Relaxed point defects in Cu2SbLiS4 (I-4)

Each is one defect in a periodic cell, named by the atoms that it adds and removes. Nearby atoms may have rearranged, and its site needn't be the most stable one. Unless it was free, the lattice is the bulk crystal's, which may come from another functional.

One Cu vacancy (Cu11Li6S24Sb6, charge -1), loosely relaxed in r2SCAN:
47
Lattice="2.7009 -8.1028 -5.4689 2.7009 8.1028 -5.4689 8.1028 -2.7009 5.4689" pbc="T T T"
Cu 5.42 -2.726 -8.226
Li 8.088 -0.018 -8.233
S 4.061 -1.456 -6.872
S 9.451 -1.417 -6.853
S 6.742 1.45 -6.884
S 4.057 3.966 -6.851
S 6.767 -3.955 -6.837
Sb 5.402 -5.44 -5.52
Cu 2.705 -2.698 -5.473
Cu 8.125 -2.699 -5.47
Sb 5.413 -0.011 -5.5
Sb 10.806 -0.006 -5.448
Sb 5.393 5.399 -5.444
S 6.833 -6.745 -4.08
S 3.996 -4.057 -4.098
S 9.38 -4.075 -4.09
S 6.848 -1.337 -4.092
S 12.225 -1.312 -4.095
S 3.978 1.327 -4.105
S 9.356 1.368 -4.094
S 6.847 4.035 -4.098
S 3.979 6.711 -4.093
Cu 2.686 -5.381 -2.766
Li 10.819 -2.684 -2.764
Cu 8.102 -5.406 -2.741
Li 5.407 -2.693 -2.736
Cu 2.716 0.023 -2.712
Cu 8.111 0.007 -2.736
Li 5.403 2.695 -2.733
Li 10.782 2.724 -2.706
Cu 8.083 5.37 -2.708
S 9.438 -6.657 -1.363
S 6.757 -4.141 -1.393
S 4.046 -1.286 -1.37
S 9.45 -1.267 -1.379
S 6.728 1.226 -1.373
S 1.374 1.267 -1.378
S 9.424 4.128 -1.357
Cu 5.396 -5.409 -0.03
Sb 8.099 -2.71 0.002
Cu 5.386 -0.027 0.02
Cu 10.799 0.006 -0.007
Sb 8.111 2.695 -0.026
S 9.552 -4.033 1.397
S 6.662 -1.384 1.407
S 9.516 1.336 1.389
Li 8.104 -0.014 2.776

One Sb vacancy (Cu12Li6S24Sb5, charge -5), loosely relaxed in r2SCAN:
47
Lattice="2.7009 -8.1028 -5.4689 2.7009 8.1028 -5.4689 8.1028 -2.7009 5.4689" pbc="T T T"
Cu 5.387 0.017 -10.909
Cu 5.337 -2.692 -8.128
Li 8.027 0.044 -8.148
Cu 5.45 2.718 -8.115
S 4.005 -1.363 -7.005
S 6.726 -3.991 -6.886
S 9.356 -1.522 -6.904
S 6.676 1.372 -6.875
S 4.048 3.996 -6.831
Cu 8.004 2.528 -5.583
Cu 7.882 -2.565 -5.49
Cu 2.859 -2.503 -5.537
Sb 5.39 -5.363 -5.374
Cu 2.867 2.579 -5.4
S 9.225 -3.951 -4.184
S 12.235 -1.288 -4.072
S 4.058 1.341 -4.05
S 9.384 1.296 -4.121
S 6.873 4.002 -4.087
S 6.92 -6.822 -4.046
S 3.845 -3.936 -4.049
S 6.771 -1.381 -4.032
S 3.93 6.719 -4.044
Li 10.769 -2.709 -2.779
Cu 8.103 -0.131 -2.82
Cu 2.743 0.075 -2.842
Li 5.392 2.626 -2.754
Cu 8.132 -5.372 -2.719
Li 5.421 -2.683 -2.738
Li 10.772 2.689 -2.734
Cu 8.094 5.382 -2.73
S 9.581 -6.528 -1.366
S 4.061 -1.197 -1.417
S 9.561 -1.181 -1.384
S 6.843 1.236 -1.409
S 6.673 -4.23 -1.321
S 1.36 1.237 -1.336
S 9.424 4.112 -1.328
Sb 8.108 -8.122 -0.119
Sb 8.153 -2.693 -0.081
Sb 2.737 -2.685 0.019
Cu 5.451 0.002 -0.034
Sb 8.071 2.672 0.118
S 9.645 1.275 1.324
S 9.538 -4.056 1.408
S 6.685 -1.339 1.403
Li 8.168 0.029 2.758

One Sb vacancy (Cu12Li6S24Sb5, charge -3, atomic moments summing to 1.6 μB), loosely relaxed in r2SCAN:
47
Lattice="2.7009 -8.1028 -5.4689 2.7009 8.1028 -5.4689 8.1028 -2.7009 5.4689" pbc="T T T"
Cu 5.374 0.005 -10.883
Cu 5.333 -2.663 -8.125
Li 8.021 0.076 -8.143
Cu 5.496 2.684 -8.111
S 6.765 -3.967 -6.877
S 9.405 -1.471 -6.921
S 4.002 -1.415 -6.922
S 4.083 4.016 -6.883
S 6.649 1.332 -6.829
Cu 7.971 2.54 -5.583
Sb 5.407 -5.381 -5.465
Sb 10.775 -0.033 -5.504
Cu 7.99 -2.606 -5.448
Cu 2.859 2.646 -5.41
S 6.858 -6.764 -4.106
S 3.936 -4.047 -4.133
S 9.282 -3.975 -4.115
S 4.012 1.324 -4.103
S 9.353 1.34 -4.116
S 6.854 4.03 -4.103
S 6.857 -1.405 -4.004
S 12.262 -1.279 -4.045
S 3.952 6.737 -4.047
Li 5.42 -2.699 -2.761
Cu 8.109 -0.1 -2.772
Cu 2.757 0.105 -2.795
Li 5.38 2.625 -2.804
Cu 8.085 -5.376 -2.725
Li 10.831 -2.685 -2.722
Li 10.766 2.721 -2.744
S 9.471 -6.626 -1.375
S 4.048 -1.222 -1.411
S 9.558 -1.161 -1.371
S 6.82 1.263 -1.389
S 6.653 -4.239 -1.326
S 1.342 1.238 -1.333
S 9.425 4.149 -1.332
Cu 10.842 -5.285 -0.084
Sb 8.146 -2.719 -0.102
Sb 2.721 -2.68 0.008
Cu 5.441 -0.007 -0.029
Sb 8.09 2.694 0.08
S 9.53 -4.028 1.406
S 6.72 -1.378 1.366
S 9.648 1.319 1.362
Cu 5.394 -2.708 2.708
Li 8.15 0.014 2.737

One Sb vacancy (Cu12Li6S24Sb5, charge -1, atomic moments summing to 1.6 μB), loosely relaxed in r2SCAN:
47
Lattice="2.7009 -8.1028 -5.4689 2.7009 8.1028 -5.4689 8.1028 -2.7009 5.4689" pbc="T T T"
Cu 5.393 0.002 -10.91
Cu 5.347 -2.678 -8.146
Li 8.015 0.05 -8.124
S 6.772 -3.974 -6.86
S 3.966 -1.52 -6.931
S 9.448 -1.46 -6.887
S 4.054 4.013 -6.871
S 6.731 1.479 -6.839
Sb 5.427 -5.402 -5.473
Sb 10.765 -0.01 -5.486
Cu 8.06 2.624 -5.537
Cu 8.042 -2.632 -5.429
Cu 2.797 2.671 -5.426
S 6.842 -6.762 -4.088
S 3.947 -4.07 -4.116
S 9.323 -4.011 -4.107
S 12.238 -1.291 -4.087
S 3.964 1.345 -4.123
S 9.369 1.342 -4.081
S 6.845 4.072 -4.083
S 3.962 6.724 -4.075
S 6.87 -1.408 -4.037
Li 5.414 -2.673 -2.767
Cu 8.078 -0.117 -2.773
Cu 2.773 0.108 -2.79
Li 5.385 2.615 -2.818
Cu 2.777 -5.427 -2.683
Cu 8.091 -5.385 -2.744
Li 10.84 -2.692 -2.708
S 9.433 -6.651 -1.372
S 6.719 -4.174 -1.354
S 4.028 -1.236 -1.389
S 9.483 -1.218 -1.359
S 1.364 1.232 -1.359
S 6.807 1.251 -1.375
S 9.428 4.159 -1.343
Cu 10.815 -5.34 -0.078
Sb 2.714 -2.697 -0.001
Sb 8.128 -2.717 -0.042
Cu 5.415 -0.002 -0.018
Sb 8.091 2.702 0.033
S 9.529 -4.033 1.391
S 6.71 -1.365 1.366
S 9.622 1.342 1.366
Li 8.073 -5.365 2.734
Cu 5.403 -2.693 2.709
Li 8.143 0.01 2.746

One Sb vacancy (Cu12Li6S24Sb5, charge -4, atomic moments summing to 0.8 μB), loosely relaxed in r2SCAN:
47
Lattice="2.7009 -8.1028 -5.4689 2.7009 8.1028 -5.4689 8.1028 -2.7009 5.4689" pbc="T T T"
Cu 5.296 -2.672 -8.161
Li 8.014 0.048 -8.148
Cu 5.477 2.69 -8.134
S 3.997 -1.378 -6.959
S 6.702 -3.956 -6.886
S 9.371 -1.505 -6.923
S 6.68 1.362 -6.86
S 4.084 4.001 -6.868
Cu 8.001 2.533 -5.581
Cu 7.926 -2.58 -5.458
Cu 2.807 -2.524 -5.521
Sb 5.42 -5.383 -5.428
Cu 13.474 -2.702 -5.419
Cu 2.876 2.59 -5.408
S 9.238 -3.961 -4.163
S 6.885 -6.79 -4.065
S 3.915 -4.022 -4.125
S 12.238 -1.292 -4.062
S 9.376 1.317 -4.12
S 6.867 4.017 -4.103
S 6.785 -1.378 -4.022
S 4.039 1.352 -4.035
S 3.931 6.713 -4.041
Li 10.794 -2.71 -2.757
Cu 8.1 -0.12 -2.81
Cu 2.744 0.102 -2.783
Li 5.39 2.658 -2.756
Cu 8.118 -5.371 -2.718
Li 5.417 -2.7 -2.749
Li 10.778 2.702 -2.743
Cu 8.094 5.384 -2.749
S 4.065 -1.219 -1.402
S 9.562 -1.163 -1.396
S 6.823 1.254 -1.408
S 9.532 -6.565 -1.348
S 6.67 -4.23 -1.319
S 1.348 1.245 -1.31
S 9.428 4.126 -1.338
Sb 8.089 -8.136 -0.092
Sb 8.168 -2.704 -0.091
Sb 2.729 -2.684 0.013
Cu 5.456 0.007 -0.014
Sb 8.081 2.678 0.094
S 9.635 1.27 1.313
S 9.551 -4.034 1.423
S 6.716 -1.36 1.39
Li 8.158 0.035 2.76

One Sb vacancy (Cu12Li6S24Sb5, charge -6, atomic moments summing to 0.8 μB), loosely relaxed in r2SCAN:
47
Lattice="2.7009 -8.1028 -5.4689 2.7009 8.1028 -5.4689 8.1028 -2.7009 5.4689" pbc="T T T"
Cu 5.309 -2.71 -8.184
Li 8.074 -0.004 -8.198
S 4.06 -1.277 -7.085
S 6.748 1.42 -6.999
S 9.283 -1.591 -6.88
S 6.626 -4.011 -6.799
S 4.018 3.939 -6.816
Cu 2.913 -2.391 -5.64
Cu 8.018 2.533 -5.584
Cu 7.831 -2.604 -5.422
Cu 2.84 2.53 -5.406
Sb 5.333 -5.401 -5.187
S 9.215 -3.948 -4.163
S 12.215 -1.299 -4.108
S 9.402 1.276 -4.144
S 6.854 3.967 -4.09
S 3.94 6.668 -4.084
S 7.067 -6.948 -3.986
S 3.753 -3.776 -4.042
S 6.735 -1.348 -4.009
S 4.039 1.352 -4.023
Li 10.738 -2.669 -2.805
Cu 8.09 -0.115 -2.812
Li 10.821 2.646 -2.763
Cu 2.751 -5.366 -2.742
Cu 8.162 -5.393 -2.698
Li 5.43 -2.704 -2.719
Cu 2.776 0.096 -2.735
Li 5.312 2.692 -2.702
Cu 8.058 5.386 -2.726
S 4.118 -1.198 -1.425
S 9.492 -1.225 -1.372
S 6.842 1.285 -1.444
S 9.444 4.106 -1.379
S 9.653 -6.489 -1.344
S 6.737 -4.198 -1.301
S 1.331 1.266 -1.344
Sb 8.116 -8.128 -0.189
Cu 5.493 0.028 -0.114
Sb 2.755 -2.715 -0.027
Cu 10.791 5.392 -0.003
Sb 8.161 -2.716 0.093
Sb 8.076 2.691 0.097
S 9.62 1.247 1.306
S 9.662 -4.13 1.447
S 6.599 -1.267 1.437
Li 8.142 0.043 2.769

One Sb vacancy (Cu12Li6S24Sb5, charge -2, atomic moments summing to 2.3 μB), loosely relaxed in r2SCAN:
47
Lattice="2.7009 -8.1028 -5.4689 2.7009 8.1028 -5.4689 8.1028 -2.7009 5.4689" pbc="T T T"
Cu 5.388 0.009 -10.898
Cu 5.332 -2.685 -8.127
Li 8.01 0.039 -8.128
S 6.769 -3.977 -6.863
S 9.429 -1.47 -6.891
S 3.99 -1.449 -6.933
S 4.06 4.02 -6.878
S 6.719 1.434 -6.836
Sb 5.411 -5.396 -5.471
Sb 10.766 -0.018 -5.492
Cu 8.034 2.609 -5.537
Cu 8.018 -2.618 -5.439
Cu 2.845 2.66 -5.422
S 4.011 1.3 -4.157
S 6.838 -6.767 -4.087
S 3.936 -4.052 -4.121
S 9.309 -3.999 -4.108
S 12.244 -1.277 -4.07
S 9.367 1.336 -4.081
S 6.835 4.054 -4.077
S 3.947 6.715 -4.063
S 6.857 -1.403 -4.026
Li 5.415 -2.682 -2.768
Cu 8.094 -0.117 -2.771
Cu 2.777 0.097 -2.806
Li 5.355 2.606 -2.817
Cu 2.795 -5.409 -2.658
Cu 8.087 -5.387 -2.741
Li 10.831 -2.678 -2.707
S 9.444 -6.643 -1.364
S 4.038 -1.23 -1.403
S 1.36 1.239 -1.352
S 6.805 1.257 -1.389
S 6.696 -4.195 -1.348
S 9.505 -1.198 -1.345
S 9.425 4.154 -1.335
Cu 10.845 -5.316 -0.099
Sb 8.135 -2.716 -0.057
Sb 2.719 -2.687 0.003
Cu 5.42 0.003 -0.025
Sb 8.088 2.688 0.059
S 9.538 -4.023 1.384
S 6.706 -1.366 1.363
S 9.628 1.321 1.358
Li 8.075 -5.359 2.726
Cu 5.401 -2.698 2.708
Li 8.143 0.014 2.744

One interstitial S atom (Cu12Li6S25Sb6, charge -2), loosely relaxed in r2SCAN:
49
Lattice="2.7009 -8.1028 -5.4689 2.7009 8.1028 -5.4689 8.1028 -2.7009 5.4689" pbc="T T T"
Cu 5.577 -2.743 -8.101
S 4.095 4.137 -7.112
S 4.088 -1.527 -6.935
S 6.759 1.478 -6.89
S 9.312 -1.344 -6.806
S 6.9 -3.957 -6.694
Sb 5.405 -5.379 -5.471
Sb 5.489 -0.118 -5.526
Sb 10.699 0.079 -5.424
Cu 8.202 -2.681 -5.343
S 3.991 1.251 -4.294
S 9.421 -4.087 -4.096
S 3.95 -3.988 -4.142
S 12.22 -1.301 -4.126
S 9.287 1.492 -4.102
S 6.631 3.998 -4.138
S 3.917 6.721 -4.115
S 6.838 -6.655 -4.045
S 6.911 -1.349 -4.044
S 2.362 3.506 -3.914
Cu 2.736 -0.038 -2.859
Li 5.355 -8.043 -2.821
Cu 2.738 -5.404 -2.811
Li 10.864 -2.786 -2.827
Li 5.208 2.641 -2.783
Cu 8.14 -5.326 -2.67
Li 5.438 -2.711 -2.737
Cu 8.105 0.127 -2.715
Cu 7.754 5.344 -2.673
S 9.576 -1.232 -1.667
S 4.067 -1.203 -1.47
S 6.703 1.398 -1.473
S 9.325 4.271 -1.48
S 9.415 -6.728 -1.392
S 6.84 -3.991 -1.343
S 1.461 1.111 -1.256
Cu 11.006 -0.028 -0.499
Cu 10.735 -5.36 -0.078
Cu 5.385 -5.243 -0.082
Sb 2.688 -2.646 -0.11
Cu 5.325 0.184 -0.116
Sb 8.103 -2.3 0.047
Cu 10.705 5.364 -0.026
Sb 8.268 2.582 0.076
S 9.474 -3.933 1.261
S 6.114 -1.459 1.292
S 8.609 -0.065 1.426
Li 8.019 -5.162 2.65
Li 7.467 -0.808 3.264

One interstitial S atom (Cu12Li6S25Sb6, charge -1, atomic moments summing to 0.8 μB), loosely relaxed in r2SCAN:
49
Lattice="2.7009 -8.1028 -5.4689 2.7009 8.1028 -5.4689 8.1028 -2.7009 5.4689" pbc="T T T"
Cu 5.589 -2.714 -8.102
S 4.102 4.131 -7.109
S 4.09 -1.532 -6.922
S 6.772 1.478 -6.893
S 9.332 -1.37 -6.779
S 6.906 -3.963 -6.709
Cu 2.939 2.654 -5.937
Sb 5.402 -5.376 -5.48
Sb 5.525 -0.13 -5.549
Sb 10.694 0.079 -5.403
Cu 8.175 -2.703 -5.335
S 4.023 1.215 -4.312
S 6.834 -6.655 -4.06
S 9.417 -4.12 -4.093
S 3.944 -4.002 -4.148
S 12.223 -1.301 -4.131
S 9.278 1.493 -4.094
S 6.626 4.013 -4.149
S 3.937 6.761 -4.119
S 6.902 -1.365 -4.027
S 2.363 3.584 -3.934
Cu 2.743 -0.028 -2.858
Li 5.388 -8.047 -2.8
Cu 2.74 -5.413 -2.807
Li 10.868 -2.787 -2.825
Li 5.194 2.649 -2.822
Cu 8.127 -5.33 -2.667
Li 5.424 -2.734 -2.736
Cu 8.095 0.108 -2.719
Cu 7.78 5.316 -2.663
S 9.583 -1.218 -1.65
S 4.067 -1.219 -1.468
S 6.649 1.351 -1.494
S 9.394 -6.707 -1.366
S 9.329 4.247 -1.444
S 6.838 -3.99 -1.337
S 1.458 1.145 -1.318
Cu 10.729 -5.348 -0.061
Cu 5.38 -5.244 -0.077
Sb 2.676 -2.634 -0.11
Cu 5.324 0.125 -0.093
Cu 10.737 5.388 -0.057
Sb 8.102 -2.319 0.034
Sb 8.177 2.537 0.031
S 9.47 -3.92 1.274
S 6.151 -1.475 1.327
S 8.586 0.072 1.412
Li 8.019 -5.172 2.654
Li 7.472 -0.739 3.267

One interstitial Sb atom (Cu12Li6S24Sb7, charge +3), loosely relaxed in r2SCAN:
49
Lattice="2.7009 -8.1028 -5.4689 2.7009 8.1028 -5.4689 8.1028 -2.7009 5.4689" pbc="T T T"
Cu 5.441 -0.013 -10.891
Cu 5.382 -2.681 -8.21
Cu 5.344 2.66 -8.249
Li 8.049 0.052 -8.039
S 3.79 3.742 -7.052
S 4.037 -1.445 -6.856
S 6.718 -3.948 -6.848
S 6.672 1.45 -6.839
S 9.495 -1.541 -6.707
Sb 4.994 5.367 -5.845
Sb 5.309 -5.29 -5.459
Sb 5.371 -0.029 -5.461
Cu 8.045 -2.795 -5.413
Cu 2.75 -2.692 -5.434
S 6.695 4.196 -4.452
S 9.393 -4.062 -4.066
S 6.827 -1.368 -4.1
S 12.237 -1.392 -4.098
S 9.27 1.3 -4.12
S 4.037 1.43 -4.082
S 3.997 6.708 -4.064
S 6.778 -6.57 -4.036
S 3.93 -4.022 -3.999
Cu 8.094 -0.073 -2.757
Li 5.483 2.858 -2.772
Cu 8.144 -5.312 -2.681
Li 5.434 -2.667 -2.704
Li 10.816 -2.701 -2.724
Cu 2.737 0.173 -2.734
S 6.807 1.303 -1.484
S 9.423 -1.288 -1.388
S 4.048 -1.174 -1.409
S 9.432 -6.594 -1.328
S 6.739 -4.142 -1.335
S 1.33 1.294 -1.337
S 9.641 3.9 -1.228
Cu 5.015 0.664 -0.419
Cu 5.379 -5.444 -0.072
Sb 8.275 -2.88 -0.034
Cu 10.746 -0.098 0.004
Sb 8.142 -8.06 0.069
Sb 8.103 2.612 0.094
Sb 4.572 -1.444 1.367
S 9.569 1.295 1.434
S 9.681 -4.066 1.479
S 7.02 -1.528 1.605
Li 8.041 -5.451 2.551
Li 8.171 0.148 2.906
Cu 5.961 -2.479 3.382

S in place of one Li atom (Cu12Li5S25Sb6, charge +1), loosely relaxed in r2SCAN:
48
Lattice="2.7009 -8.1028 -5.4689 2.7009 8.1028 -5.4689 8.1028 -2.7009 5.4689" pbc="T T T"
Cu 5.284 -2.528 -8.375
Cu 5.395 2.644 -8.138
S 9.534 -1.488 -6.954
S 6.888 1.391 -6.987
S 6.428 -3.719 -6.838
S 4.076 -1.398 -6.848
S 4.056 3.882 -6.805
Cu 8.091 -2.665 -5.616
Cu 2.723 -2.65 -5.474
Sb 5.415 0.156 -5.495
Sb 5.475 5.296 -5.469
Cu 2.678 2.747 -5.404
Sb 5.236 -5.401 -5.282
S 9.293 -4.076 -4.259
S 6.907 -6.716 -4.154
S 6.86 -1.359 -4.214
S 9.448 1.295 -4.171
S 6.957 3.93 -4.181
S 12.241 -1.375 -4.054
S 4.058 6.719 -4.122
S 3.871 -3.978 -3.967
S 3.538 1.675 -3.515
Cu 8.288 -0.176 -2.871
Li 5.527 -8.144 -2.823
Cu 8.131 -5.391 -2.759
Li 10.77 -2.816 -2.81
Li 5.446 -2.601 -2.751
Cu 8.115 5.287 -2.823
Cu 2.462 -0.023 -2.428
S 4.686 2.734 -2.267
S 6.954 0.998 -1.458
S 9.483 -6.611 -1.381
S 6.826 -4.083 -1.426
S 9.601 -1.302 -1.351
S 9.482 4.069 -1.431
S 4.03 -1.247 -1.345
S 1.14 1.327 -1.221
Cu 5.495 -5.444 -0.15
Sb 8.04 2.64 -0.151
Sb 8.17 -8.157 -0.065
Sb 8.165 -2.686 -0.011
Cu 5.483 -0.015 -0.027
Cu 10.715 5.292 0.047
S 9.619 -3.979 1.411
S 6.697 -1.385 1.382
S 9.457 1.438 1.353
Li 8.181 -5.461 2.682
Li 8.069 0.058 2.704

S in place of one Li atom (Cu12Li5S25Sb6, charge -1), loosely relaxed in r2SCAN:
48
Lattice="2.7009 -8.1028 -5.4689 2.7009 8.1028 -5.4689 8.1028 -2.7009 5.4689" pbc="T T T"
Cu 5.271 -2.497 -8.457
Li 8.159 -0.088 -8.228
Cu 5.471 2.625 -8.187
S 9.547 -1.483 -6.916
S 4.063 -1.379 -6.912
S 6.882 1.355 -6.94
S 4.103 3.923 -6.888
S 6.425 -3.489 -6.834
Cu 8.067 -2.616 -5.587
Sb 5.428 -5.47 -5.477
Cu 2.833 -2.69 -5.483
Cu 2.701 2.862 -5.466
Cu 13.356 -2.774 -5.436
Sb 5.365 0.137 -5.427
S 9.26 -4.077 -4.231
S 4.031 6.778 -4.198
S 3.989 -4.104 -4.071
S 6.895 -1.352 -4.135
S 9.432 1.322 -4.138
S 6.811 3.979 -4.124
S 6.897 -6.822 -4.047
S 12.213 -1.351 -4.048
S 3.592 1.807 -3.554
Li 10.751 -2.791 -2.823
Li 5.453 -2.686 -2.796
Cu 8.317 -0.168 -2.808
Cu 8.129 -5.417 -2.738
Cu 2.52 0.016 -2.599
S 4.563 2.637 -2.023
S 9.521 -6.624 -1.378
S 6.797 -4.14 -1.385
S 4.054 -1.238 -1.423
S 6.927 0.978 -1.429
S 9.436 4.07 -1.422
S 9.633 -1.297 -1.315
S 1.175 1.255 -1.267
Sb 8.162 -8.118 -0.056
Sb 7.999 2.642 -0.119
Cu 5.406 -5.429 -0.038
Sb 2.768 -2.749 -0.043
Sb 8.18 -2.733 -0.019
Cu 5.453 -0.042 0.018
S 9.429 1.432 1.341
S 9.634 -4.054 1.381
S 6.721 -1.425 1.377
Cu 5.406 -2.797 2.639
Li 8.16 -5.426 2.701
Li 8.103 0.003 2.722

S in place of one Li atom (Cu12Li5S25Sb6, charge -3), relaxed in r2SCAN:
48
Lattice="2.7009 -8.1028 -5.4689 2.7009 8.1028 -5.4689 8.1028 -2.7009 5.4689" pbc="T T T"
Cu 5.367 -0.011 -10.822
Cu 5.828 -2.81 -8.088
Cu 5.391 2.646 -8.112
S 4.284 -1.612 -6.893
S 6.805 1.413 -6.863
S 4.006 3.95 -6.834
S 9.589 -1.315 -6.75
Sb 5.402 -5.214 -5.73
Cu 2.775 -2.709 -5.483
Sb 5.457 -0.088 -5.459
Sb 5.427 5.351 -5.44
Cu 8.465 -2.72 -5.208
S 3.52 0.908 -4.547
S 6.79 -6.626 -4.183
S 7.046 4.143 -4.194
S 6.859 -1.554 -4.131
S 9.342 1.403 -4.067
S 4.077 6.817 -4.095
S 3.862 -4.133 -4.045
S 12.229 -1.398 -3.967
S 9.655 -3.985 -3.811
Cu 7.89 0.116 -2.942
Li 5.548 -8.034 -2.766
Cu 8.131 -5.374 -2.836
Li 5.258 -2.742 -2.797
Cu 2.467 -0.116 -2.758
Li 10.714 2.76 -2.629
Li 10.892 -2.602 -2.357
S 4.752 2.518 -2.397
S 6.133 1.124 -1.836
S 5.004 4.473 -1.653
S 6.745 -4.107 -1.503
S 9.487 -6.591 -1.432
S 3.926 -1.294 -1.443
S 9.197 -1.04 -1.425
S 1.23 1.189 -1.345
S 9.404 4.117 -1.23
Cu 5.459 -5.379 -0.11
Cu 10.683 0.07 -0.059
Sb 7.984 -2.638 -0.035
Cu 5.242 -0.003 -0.021
Sb 8.236 -8.006 0.083
Sb 8.114 2.519 0.155
S 9.378 -4.144 1.265
S 6.608 -1.232 1.359
S 9.785 1.361 1.601
Li 8.187 -0.001 2.74
Cu 5.474 -2.664 2.823

S in place of one Cu atom (Cu11Li6S25Sb6, charge +1), loosely relaxed in r2SCAN:
48
Lattice="2.7009 -8.1028 -5.4689 2.7009 8.1028 -5.4689 8.1028 -2.7009 5.4689" pbc="T T T"
Cu 5.437 -2.631 -8.226
S 5.248 2.546 -7.446
S 6.821 -3.943 -6.994
S 4.023 -1.396 -6.984
S 9.349 -1.324 -6.99
S 6.746 1.559 -6.418
S 4.02 3.777 -6.357
Sb 5.429 -5.357 -5.622
Cu 8.112 -2.68 -5.583
Sb 5.288 -0.211 -5.33
S 12.138 -1.383 -4.395
S 4.041 -3.999 -4.32
S 6.814 -6.689 -4.176
S 9.375 -4.017 -4.182
S 6.897 -1.433 -4.064
S 9.415 1.273 -4.072
S 3.933 6.85 -4.127
S 3.929 1.229 -3.977
S 6.909 4.129 -3.966
Cu 8.091 -5.35 -2.853
Li 10.801 -2.603 -2.868
Li 5.292 -7.89 -2.793
Li 5.39 -2.789 -2.785
Li 5.441 2.667 -2.789
Cu 2.644 -0.119 -2.692
Cu 8.122 -0.055 -2.723
Li 10.9 2.53 -2.71
S 9.42 -6.606 -1.501
S 1.357 1.282 -1.483
S 9.502 4.073 -1.476
S 6.759 -4.168 -1.413
S 4.121 -1.257 -1.404
S 9.428 -1.33 -1.366
S 6.779 1.245 -1.427
Sb 8.079 -8.074 -0.154
Cu 10.803 -5.376 -0.143
Sb 8.107 2.713 -0.06
Sb 8.079 -2.766 0.025
Cu 5.424 0.043 -0.031
Sb 2.85 -2.559 0.141
Cu 5.591 -5.249 0.189
Cu 10.564 -0.233 0.243
S 9.55 -4.139 1.366
S 6.681 -1.33 1.362
S 9.527 1.423 1.399
Li 8.096 0.035 2.704
Cu 5.475 -2.603 2.809
Cu 8.114 -2.703 5.303

Li in place of one S atom (Cu12Li7S23Sb6, charge +1), relaxed in r2SCAN:
48
Lattice="2.7009 -8.1028 -5.4689 2.7009 8.1028 -5.4689 8.1028 -2.7009 5.4689" pbc="T T T"
Cu 5.417 -2.603 -8.196
S 4.049 -1.352 -6.87
S 4.069 3.979 -6.899
S 6.768 -3.848 -6.776
S 9.44 -1.396 -6.819
S 6.765 1.491 -6.837
Sb 5.411 -5.381 -5.501
Cu 2.725 -2.647 -5.509
Sb 5.35 0.1 -5.485
Sb 5.386 5.381 -5.45
Cu 13.488 -2.723 -5.448
Cu 8.152 -2.616 -5.352
S 9.49 1.379 -4.152
S 3.95 -4.057 -4.136
S 12.273 -1.329 -4.086
S 3.907 1.447 -4.104
S 6.899 4.09 -4.066
S 4.014 6.792 -4.076
S 6.874 -6.637 -4.019
S 9.473 -3.959 -4.049
S 6.689 -1.317 -4.003
Cu 8.56 -0.44 -3.334
Li 5.239 2.937 -2.861
Cu 2.714 -5.385 -2.755
Li 5.424 -8.046 -2.704
Cu 8.208 -5.293 -2.741
Li 5.31 -2.813 -2.714
Li 10.776 -2.543 -2.679
Cu 2.719 0.073 -2.727
Cu 8.093 5.437 -2.678
Li 6.707 -0.362 -1.553
S 9.519 -6.603 -1.444
S 6.772 -4.135 -1.366
S 4.068 -1.237 -1.39
S 1.35 1.261 -1.359
S 9.285 -1.049 -1.328
S 9.415 4.157 -1.335
Sb 8.219 -8.09 -0.078
Sb 7.925 2.631 -0.126
Cu 5.414 -5.389 0.002
Sb 8.106 -2.738 0.047
Cu 10.757 0.189 -0.007
Cu 4.968 -0.324 0.447
S 9.595 -4.025 1.396
S 6.705 -1.303 1.432
S 9.517 1.526 1.367
Li 8.23 0.083 2.707
Li 8.093 -5.315 2.792

Li in place of one S atom (Cu12Li7S23Sb6, charge -1), loosely relaxed in r2SCAN:
48
Lattice="2.7009 -8.1028 -5.4689 2.7009 8.1028 -5.4689 8.1028 -2.7009 5.4689" pbc="T T T"
Li 8.077 -0.123 -8.155
Cu 5.404 -2.796 -8.076
S 6.832 -4.242 -6.886
S 4.027 -1.493 -6.869
S 9.513 -1.526 -6.856
S 6.788 1.419 -6.866
S 4.107 4.017 -6.768
Cu 8.239 -2.933 -5.583
Sb 5.395 -0.022 -5.546
Sb 5.405 -5.502 -5.361
Cu 2.737 -2.706 -5.38
Sb 10.866 -0.101 -5.444
Cu 8.034 2.653 -5.367
Cu 2.755 7.92 -5.333
S 6.828 -1.579 -4.378
S 3.83 1.375 -4.363
S 9.409 1.28 -4.072
S 9.455 -4.122 -4.037
S 4.033 -4.036 -3.997
S 12.336 -1.372 -4.027
Li 4.177 3.764 -4.013
S 4.09 6.519 -4.032
S 6.859 -6.771 -3.882
S 6.671 3.803 -3.892
Cu 8.299 -0.465 -3.226
Li 10.805 -2.691 -2.729
Cu 2.869 -0.003 -2.694
Cu 8.15 -5.361 -2.625
Cu 2.724 -5.34 -2.648
Li 5.466 -2.475 -2.635
Li 10.817 2.69 -2.625
Cu 8.042 5.137 -2.645
Li 5.365 1.871 -2.415
S 4.939 -0.356 -1.746
S 9.297 -1.232 -1.438
S 9.479 -6.667 -1.297
S 6.692 -4.147 -1.277
S 1.399 1.114 -1.262
S 9.445 4.014 -1.211
Cu 10.598 0.095 -0.175
Sb 3.055 -2.616 -0.099
Sb 7.953 2.464 -0.091
Sb 8.083 -2.733 0.091
Cu 5.227 -0.235 0.424
S 9.506 1.304 1.444
S 9.603 -4.036 1.496
S 6.641 -1.472 1.586
Li 8.163 -0.07 2.858
